Relaxed point defects in Ni8Ge (I4/mmm)

Each is one defect in a periodic cell, named by the atoms that it adds and removes. Nearby atoms may have rearranged, and its site needn't be the most stable one. Unless it was free, the lattice is the bulk crystal's, which may come from another functional.

One Ni vacancy (Ge8Ni63, net moment 31.7 μB), relaxed in r2SCAN:
71
Lattice="7.4137 0 -7.0497 0 -7.4137 -7.0497 -7.4137 0 -7.0497" pbc="T T T"
Ge 0.008 -7.406 -17.625
Ni 2.482 -7.412 -17.623
Ni 0.002 -4.931 -17.623
Ni -3.713 -6.187 -15.855
Ni -1.248 -6.172 -15.853
Ni 1.239 -6.175 -15.857
Ni 3.71 -6.193 -15.861
Ni -1.231 -3.708 -15.857
Ni 1.22 -3.704 -15.861
Ni -4.917 -7.39 -14.099
Ni -2.493 -7.407 -14.099
Ni -2.517 -4.949 -14.099
Ni -0.004 -4.921 -14.099
Ni 2.471 -4.942 -14.099
Ni -0.004 -2.476 -14.099
Ni -6.148 -6.148 -12.361
Ge -3.741 -3.741 -12.367
Ni -3.713 -6.187 -12.344
Ni -1.248 -6.172 -12.346
Ni 1.239 -6.175 -12.342
Ni 3.71 -6.193 -12.338
Ni 6.188 -6.173 -12.339
Ni -1.231 -3.708 -12.342
Ni 1.22 -3.704 -12.338
Ge 3.708 -3.706 -12.331
Ni -1.24 -1.24 -12.333
Ni 1.241 -1.225 -12.339
Ge 0.008 -7.406 -10.574
Ni 2.482 -7.412 -10.576
Ni -4.948 -4.948 -10.581
Ni -2.464 -4.948 -10.575
Ni 0.002 -4.931 -10.576
Ni 2.466 -4.948 -10.568
Ni 4.95 -4.948 -10.574
Ni -4.948 -2.464 -10.575
Ni -2.475 -2.475 -10.586
Ni -0.002 -2.485 -10.579
Ni 2.466 -2.464 -10.574
Ni 4.939 -2.475 -10.563
Ni -2.485 -0.002 -10.579
Ni -1.225 -6.173 -8.81
Ni 1.265 -6.148 -8.788
Ge -3.706 -3.706 -8.818
Ni -1.217 -3.706 -8.815
Ni 1.227 -3.713 -8.805
Ge 3.673 -3.741 -8.782
Ni -6.173 -1.225 -8.81
Ni -3.706 -1.217 -8.815
Ni -1.241 -1.241 -8.815
Ni 1.242 -1.248 -8.803
Ni 3.706 -1.231 -8.807
Ni 6.174 -1.24 -8.816
Ge 0.019 -7.395 -7.05
Ni -2.458 -4.948 -7.05
Ni 0.024 -4.917 -7.05
Ni -4.948 -2.458 -7.05
Ni -2.467 -2.467 -7.05
Ni 0.007 -2.493 -7.05
Ni 2.465 -2.517 -7.05
Ni 4.935 -2.478 -7.05
Ge -0.001 -0.001 -7.05
Ni 2.492 -0.004 -7.05
Ni 4.938 -0.004 -7.05
Ni -1.217 -3.706 -5.285
Ni 1.227 -3.713 -5.294
Ni -3.706 -1.217 -5.285
Ni -1.241 -1.241 -5.284
Ni 1.242 -1.248 -5.296
Ni 3.706 -1.231 -5.293
Ni -0.002 -2.485 -3.521
Ni -2.485 -0.002 -3.521

One Ge vacancy (Ge7Ni64, net moment 34.4 μB), relaxed in r2SCAN:
71
Lattice="7.4137 0 -7.0497 0 -7.4137 -7.0497 -7.4137 0 -7.0497" pbc="T T T"
Ni 0 -4.934 -17.63
Ni -3.713 -6.192 -15.861
Ni -1.239 -6.175 -15.862
Ni 1.239 -6.175 -15.862
Ni 3.713 -6.192 -15.861
Ni -1.222 -3.7 -15.861
Ni 1.222 -3.7 -15.861
Ni -2.471 -4.942 -14.099
Ni 0 -4.913 -14.099
Ni 2.471 -4.942 -14.099
Ni 0 -2.445 -14.099
Ni -6.192 -6.192 -12.376
Ni 6.192 -6.192 -12.376
Ni -1.221 -1.221 -12.376
Ni 1.221 -1.221 -12.376
Ni -3.713 -6.192 -12.338
Ni -1.239 -6.175 -12.337
Ni 1.239 -6.175 -12.337
Ni 3.713 -6.192 -12.338
Ge -3.707 -3.707 -12.334
Ni -1.222 -3.7 -12.338
Ni 1.222 -3.7 -12.338
Ge 3.707 -3.707 -12.334
Ni -4.951 -4.951 -10.581
Ni -2.462 -4.951 -10.569
Ni 2.462 -4.951 -10.569
Ni 4.951 -4.951 -10.581
Ni 0 -4.934 -10.569
Ni -4.951 -2.462 -10.569
Ni -2.462 -2.462 -10.581
Ni 0 -2.48 -10.58
Ni 2.462 -2.462 -10.581
Ni 4.951 -2.462 -10.569
Ni -2.48 0 -10.58
Ge 0 0 -10.606
Ni 2.48 0 -10.58
Ni -1.221 -6.192 -8.773
Ni 1.221 -6.192 -8.773
Ge -3.707 -3.707 -8.815
Ni -1.222 -3.713 -8.811
Ni 1.222 -3.713 -8.811
Ge 3.707 -3.707 -8.815
Ni -6.192 -1.221 -8.773
Ni -3.713 -1.222 -8.811
Ni -1.239 -1.239 -8.812
Ni 1.239 -1.239 -8.812
Ni 3.713 -1.222 -8.811
Ni 6.192 -1.221 -8.773
Ni -2.449 -4.965 -7.05
Ni 0 -4.969 -7.05
Ni 2.449 -4.965 -7.05
Ni -2.471 -2.471 -7.05
Ni 0 -2.501 -7.05
Ni 2.471 -2.471 -7.05
Ni -4.965 -2.449 -7.05
Ni 4.965 -2.449 -7.05
Ni -4.969 0 -7.05
Ni -2.501 0 -7.05
Ge 0 0 -7.05
Ni 2.501 0 -7.05
Ni 4.969 0 -7.05
Ni -1.222 -3.713 -5.288
Ni 1.222 -3.713 -5.288
Ni -3.713 -1.222 -5.288
Ni -1.239 -1.239 -5.287
Ni 1.239 -1.239 -5.287
Ni 3.713 -1.222 -5.288
Ni 0 -2.48 -3.519
Ni -2.48 0 -3.519
Ge 0 0 -3.494
Ni 2.48 0 -3.519
